Relaxed structures from a DFT study of CH4 adsorbed on bare rutile SnO2(110)

They can include metastable forms and reference structures, such as a clean host or a free molecule. Learned potentials proposed many of the starting structures, and made any amorphous part.

A slab (CH4O96Sn48), relaxed in r2SCAN+rVV10 with the first 72 atoms held:
149
Lattice="11.7086 0 0 4.0184 10.9974 0 0 0 30" pbc="T T F"
O 7.163 0.916 5
O 9.784 2.749 5
O 12.405 4.582 5
O 3.318 6.415 5
O 5.939 8.248 5
O 8.56 10.081 5
Sn 5.852 0 6.164
Sn 8.473 1.833 6.164
Sn 11.095 3.666 6.164
Sn 13.716 5.498 6.164
Sn 4.628 7.331 6.164
Sn 7.25 9.164 6.164
O 9.682 0.104 6.285
O 4.644 1.728 6.286
O 12.303 1.937 6.285
O 7.265 3.561 6.286
O 3.216 3.77 6.285
O 9.886 5.394 6.286
O 5.837 5.603 6.285
O 12.507 7.226 6.286
O 8.458 7.436 6.285
O 3.42 9.059 6.286
O 11.079 9.269 6.285
O 6.041 10.892 6.286
Sn 11.706 0 6.57
Sn 2.619 1.833 6.57
Sn 5.24 3.666 6.57
Sn 7.861 5.498 6.57
Sn 10.482 7.331 6.57
Sn 13.104 9.164 6.57
O 7.163 0.916 7.616
O 9.784 2.749 7.616
O 12.405 4.582 7.616
O 3.318 6.415 7.616
O 5.939 8.248 7.616
O 8.56 10.08 7.616
O 11.706 0 8.556
O 2.619 1.833 8.556
O 5.24 3.666 8.556
O 7.861 5.499 8.556
O 10.482 7.332 8.556
O 13.103 9.165 8.556
Sn 7.163 0.916 9.634
Sn 9.784 2.749 9.634
Sn 12.405 4.582 9.634
Sn 3.317 6.415 9.634
Sn 5.939 8.248 9.634
Sn 8.56 10.081 9.634
O 9.226 0.756 9.745
O 5.099 1.077 9.744
O 11.848 2.589 9.745
O 7.72 2.91 9.744
O 2.76 4.421 9.745
O 10.341 4.743 9.744
O 5.381 6.254 9.745
O 12.962 6.576 9.744
O 8.002 8.087 9.745
O 3.875 8.409 9.744
O 10.623 9.92 9.745
O 6.496 10.242 9.744
Sn 1.308 0.916 9.898
Sn 3.929 2.749 9.898
Sn 6.551 4.582 9.898
Sn 9.172 6.415 9.898
Sn 11.793 8.248 9.898
Sn 14.414 10.081 9.898
O 11.706 0 11.166
O 2.619 1.833 11.166
O 5.24 3.666 11.166
O 7.861 5.498 11.166
O 10.482 7.331 11.166
O 13.104 9.164 11.166
O 7.168 0.921 11.719
O 9.784 2.749 11.725
O 12.399 4.579 11.719
O 3.317 6.416 11.717
O 5.938 8.248 11.718
O 8.559 10.081 11.716
Sn 5.853 0.001 12.978
Sn 8.477 1.836 13.001
Sn 11.09 3.663 13.001
Sn 13.714 5.498 12.979
Sn 4.628 7.331 12.985
Sn 7.249 9.165 12.985
O 9.644 0.16 13.146
O 4.682 1.672 13.138
O 12.264 1.992 13.146
O 7.303 3.507 13.146
O 3.176 3.827 13.138
O 9.923 5.339 13.146
O 5.796 5.66 13.139
O 12.546 7.171 13.138
O 8.418 7.494 13.138
O 3.459 9.003 13.139
O 11.039 9.325 13.137
O 6.081 10.836 13.139
Sn 2.619 1.833 13.248
Sn 5.239 3.666 13.248
Sn 7.86 5.5 13.249
Sn 10.482 7.332 13.248
Sn 13.103 9.164 13.249
Sn 15.725 10.996 13.249
O 7.155 0.911 14.321
O 12.411 4.587 14.323
O 3.317 6.416 14.327
O 5.938 8.248 14.328
O 8.559 10.081 14.327
O 9.784 2.75 14.354
O 2.626 1.829 15.266
O 5.232 3.67 15.266
O 7.85 5.514 15.266
O 10.481 7.34 15.266
O 13.105 9.156 15.266
O 4.026 10.983 15.266
Sn 7.158 0.913 16.301
Sn 12.409 4.585 16.303
Sn 3.319 6.417 16.311
Sn 5.938 8.248 16.311
Sn 8.557 10.079 16.31
Sn 9.783 2.749 16.361
O 9.177 0.801 16.569
O 5.134 1.019 16.599
O 11.821 2.65 16.572
O 7.745 2.849 16.569
O 2.724 4.48 16.6
O 10.389 4.698 16.573
O 5.344 6.311 16.607
O 13.004 6.522 16.6
O 7.961 8.141 16.606
O 3.915 8.355 16.607
O 10.581 9.974 16.599
O 6.532 10.185 16.606
Sn 1.309 0.921 16.708
Sn 3.929 2.75 16.719
Sn 6.55 4.578 16.708
Sn 9.175 6.415 16.708
Sn 11.793 8.248 16.72
Sn 14.41 10.082 16.709
O 11.682 0.035 17.878
O 2.615 1.834 17.884
O 5.244 3.665 17.884
O 7.886 5.464 17.878
O 10.481 7.329 17.884
O 13.103 9.169 17.884
H 10.34 1.995 18.719
H 9.265 3.531 18.718
C 9.72 2.705 19.279
H 8.917 2.144 19.753
H 10.367 3.159 20.028

A slab (CH4O96Sn48), relaxed in r2SCAN+rVV10 with the first 72 atoms held:
149
Lattice="11.7086 0 0 4.0184 10.9974 0 0 0 30" pbc="T T F"
O 7.163 0.916 5
O 9.784 2.749 5
O 12.405 4.582 5
O 3.318 6.415 5
O 5.939 8.248 5
O 8.56 10.081 5
Sn 5.852 0 6.164
Sn 8.473 1.833 6.164
Sn 11.095 3.666 6.164
Sn 13.716 5.498 6.164
Sn 4.628 7.331 6.164
Sn 7.25 9.164 6.164
O 9.682 0.104 6.285
O 4.644 1.728 6.286
O 12.303 1.937 6.285
O 7.265 3.561 6.286
O 3.216 3.77 6.285
O 9.886 5.394 6.286
O 5.837 5.603 6.285
O 12.507 7.226 6.286
O 8.458 7.436 6.285
O 3.42 9.059 6.286
O 11.079 9.269 6.285
O 6.041 10.892 6.286
Sn 11.706 0 6.57
Sn 2.619 1.833 6.57
Sn 5.24 3.666 6.57
Sn 7.861 5.498 6.57
Sn 10.482 7.331 6.57
Sn 13.104 9.164 6.57
O 7.163 0.916 7.616
O 9.784 2.749 7.616
O 12.405 4.582 7.616
O 3.318 6.415 7.616
O 5.939 8.248 7.616
O 8.56 10.08 7.616
O 11.706 0 8.556
O 2.619 1.833 8.556
O 5.24 3.666 8.556
O 7.861 5.499 8.556
O 10.482 7.332 8.556
O 13.103 9.165 8.556
Sn 7.163 0.916 9.634
Sn 9.784 2.749 9.634
Sn 12.405 4.582 9.634
Sn 3.317 6.415 9.634
Sn 5.939 8.248 9.634
Sn 8.56 10.081 9.634
O 9.226 0.756 9.745
O 5.099 1.077 9.744
O 11.848 2.589 9.745
O 7.72 2.91 9.744
O 2.76 4.421 9.745
O 10.341 4.743 9.744
O 5.381 6.254 9.745
O 12.962 6.576 9.744
O 8.002 8.087 9.745
O 3.875 8.409 9.744
O 10.623 9.92 9.745
O 6.496 10.242 9.744
Sn 1.308 0.916 9.898
Sn 3.929 2.749 9.898
Sn 6.551 4.582 9.898
Sn 9.172 6.415 9.898
Sn 11.793 8.248 9.898
Sn 14.414 10.081 9.898
O 11.706 0 11.166
O 2.619 1.833 11.166
O 5.24 3.666 11.166
O 7.861 5.498 11.166
O 10.482 7.331 11.166
O 13.104 9.164 11.166
O 7.168 0.921 11.719
O 9.784 2.75 11.725
O 12.399 4.579 11.719
O 3.318 6.416 11.716
O 5.938 8.248 11.718
O 8.559 10.081 11.717
Sn 5.853 0.001 12.979
Sn 8.478 1.836 13.001
Sn 11.09 3.663 13.001
Sn 13.714 5.498 12.979
Sn 4.628 7.332 12.985
Sn 7.25 9.165 12.985
O 9.644 0.16 13.145
O 4.683 1.672 13.138
O 12.264 1.992 13.145
O 7.303 3.507 13.146
O 3.176 3.827 13.137
O 9.924 5.339 13.146
O 5.796 5.66 13.139
O 12.546 7.171 13.138
O 8.418 7.494 13.138
O 3.459 9.003 13.139
O 11.04 9.325 13.137
O 6.081 10.836 13.139
Sn 2.619 1.833 13.248
Sn 5.239 3.666 13.248
Sn 7.86 5.5 13.249
Sn 10.483 7.332 13.248
Sn 13.103 9.164 13.248
Sn 4.017 10.996 13.249
O 7.156 0.911 14.322
O 12.412 4.587 14.322
O 3.318 6.415 14.327
O 5.939 8.248 14.328
O 8.56 10.081 14.327
O 9.784 2.749 14.354
O 2.627 1.829 15.266
O 5.233 3.67 15.266
O 7.851 5.514 15.266
O 10.481 7.341 15.266
O 13.104 9.157 15.266
O 4.026 10.983 15.266
Sn 7.159 0.914 16.302
Sn 12.41 4.585 16.302
Sn 3.32 6.417 16.31
Sn 5.939 8.248 16.31
Sn 8.558 10.079 16.31
Sn 9.784 2.75 16.361
O 9.178 0.801 16.572
O 5.135 1.019 16.599
O 11.823 2.65 16.57
O 7.746 2.849 16.572
O 2.725 4.48 16.6
O 10.39 4.698 16.57
O 5.345 6.311 16.607
O 13.005 6.522 16.599
O 7.962 8.141 16.607
O 3.916 8.355 16.606
O 10.581 9.974 16.6
O 6.533 10.185 16.606
Sn 1.309 0.921 16.708
Sn 3.929 2.749 16.719
Sn 6.55 4.578 16.708
Sn 9.176 6.414 16.708
Sn 11.793 8.248 16.72
Sn 14.41 10.082 16.708
O 11.682 0.035 17.878
O 2.615 1.834 17.884
O 5.244 3.665 17.884
O 7.886 5.464 17.878
O 10.482 7.328 17.884
O 13.104 9.168 17.884
H 10.317 1.968 18.715
H 9.241 3.505 18.715
C 9.823 2.767 19.282
H 10.595 3.307 19.825
H 9.132 2.283 19.97

A slab (CH4O96Sn48), relaxed in r2SCAN+rVV10 with the first 72 atoms held:
149
Lattice="11.7086 0 0 4.0184 10.9974 0 0 0 30" pbc="T T F"
O 7.163 0.916 5
O 9.784 2.749 5
O 12.405 4.582 5
O 3.318 6.415 5
O 5.939 8.248 5
O 8.56 10.081 5
Sn 5.852 0 6.164
Sn 8.473 1.833 6.164
Sn 11.095 3.666 6.164
Sn 13.716 5.498 6.164
Sn 4.628 7.331 6.164
Sn 7.25 9.164 6.164
O 9.682 0.104 6.285
O 4.644 1.728 6.286
O 12.303 1.937 6.285
O 7.265 3.561 6.286
O 3.216 3.77 6.285
O 9.886 5.394 6.286
O 5.837 5.603 6.285
O 12.507 7.226 6.286
O 8.458 7.436 6.285
O 3.42 9.059 6.286
O 11.079 9.269 6.285
O 6.041 10.892 6.286
Sn 11.706 0 6.57
Sn 2.619 1.833 6.57
Sn 5.24 3.666 6.57
Sn 7.861 5.498 6.57
Sn 10.482 7.331 6.57
Sn 13.104 9.164 6.57
O 7.163 0.916 7.616
O 9.784 2.749 7.616
O 12.405 4.582 7.616
O 3.318 6.415 7.616
O 5.939 8.248 7.616
O 8.56 10.08 7.616
O 11.706 0 8.556
O 2.619 1.833 8.556
O 5.24 3.666 8.556
O 7.861 5.499 8.556
O 10.482 7.332 8.556
O 13.103 9.165 8.556
Sn 7.163 0.916 9.634
Sn 9.784 2.749 9.634
Sn 12.405 4.582 9.634
Sn 3.317 6.415 9.634
Sn 5.939 8.248 9.634
Sn 8.56 10.081 9.634
O 9.226 0.756 9.745
O 5.099 1.077 9.744
O 11.848 2.589 9.745
O 7.72 2.91 9.744
O 2.76 4.421 9.745
O 10.341 4.743 9.744
O 5.381 6.254 9.745
O 12.962 6.576 9.744
O 8.002 8.087 9.745
O 3.875 8.409 9.744
O 10.623 9.92 9.745
O 6.496 10.242 9.744
Sn 1.308 0.916 9.898
Sn 3.929 2.749 9.898
Sn 6.551 4.582 9.898
Sn 9.172 6.415 9.898
Sn 11.793 8.248 9.898
Sn 14.414 10.081 9.898
O 11.706 0 11.166
O 2.619 1.833 11.166
O 5.24 3.666 11.166
O 7.861 5.498 11.166
O 10.482 7.331 11.166
O 13.104 9.164 11.166
O 7.168 0.92 11.719
O 9.784 2.749 11.725
O 12.399 4.578 11.719
O 3.318 6.416 11.716
O 5.939 8.248 11.718
O 8.559 10.081 11.717
Sn 5.853 0.001 12.979
Sn 8.478 1.836 13.001
Sn 11.09 3.663 13.001
Sn 13.714 5.498 12.979
Sn 4.628 7.331 12.985
Sn 7.25 9.165 12.985
O 9.644 0.159 13.146
O 4.683 1.672 13.137
O 12.264 1.992 13.146
O 7.303 3.507 13.146
O 3.176 3.827 13.138
O 9.924 5.339 13.146
O 5.796 5.66 13.139
O 12.546 7.171 13.137
O 8.418 7.494 13.139
O 3.459 9.003 13.139
O 11.04 9.325 13.137
O 6.081 10.836 13.138
Sn 2.619 1.833 13.248
Sn 5.239 3.665 13.248
Sn 7.86 5.5 13.249
Sn 10.483 7.332 13.248
Sn 13.103 9.164 13.248
Sn 4.017 10.996 13.249
O 7.156 0.912 14.322
O 12.412 4.587 14.322
O 3.318 6.415 14.327
O 5.939 8.248 14.328
O 8.559 10.081 14.327
O 9.784 2.749 14.354
O 2.627 1.828 15.266
O 5.233 3.669 15.266
O 7.851 5.513 15.266
O 10.481 7.34 15.266
O 13.105 9.156 15.266
O 4.027 10.982 15.266
Sn 7.159 0.913 16.303
Sn 12.409 4.585 16.302
Sn 3.32 6.416 16.31
Sn 5.939 8.248 16.311
Sn 8.558 10.079 16.311
Sn 9.784 2.75 16.361
O 9.178 0.801 16.572
O 5.135 1.019 16.6
O 11.822 2.65 16.57
O 7.746 2.849 16.573
O 2.724 4.479 16.599
O 10.39 4.698 16.569
O 5.345 6.311 16.606
O 13.005 6.522 16.6
O 7.962 8.141 16.606
O 3.916 8.355 16.606
O 10.581 9.974 16.599
O 6.532 10.185 16.607
Sn 1.308 0.92 16.709
Sn 3.929 2.749 16.719
Sn 6.55 4.578 16.708
Sn 9.176 6.414 16.708
Sn 11.793 8.248 16.72
Sn 14.41 10.082 16.708
O 11.682 0.034 17.878
O 2.615 1.834 17.884
O 5.243 3.666 17.883
O 7.885 5.464 17.878
O 10.482 7.327 17.884
O 13.104 9.168 17.884
H 10.302 1.969 18.719
H 9.224 3.504 18.719
C 9.835 2.787 19.282
H 10.629 3.345 19.774
H 9.177 2.324 20.015
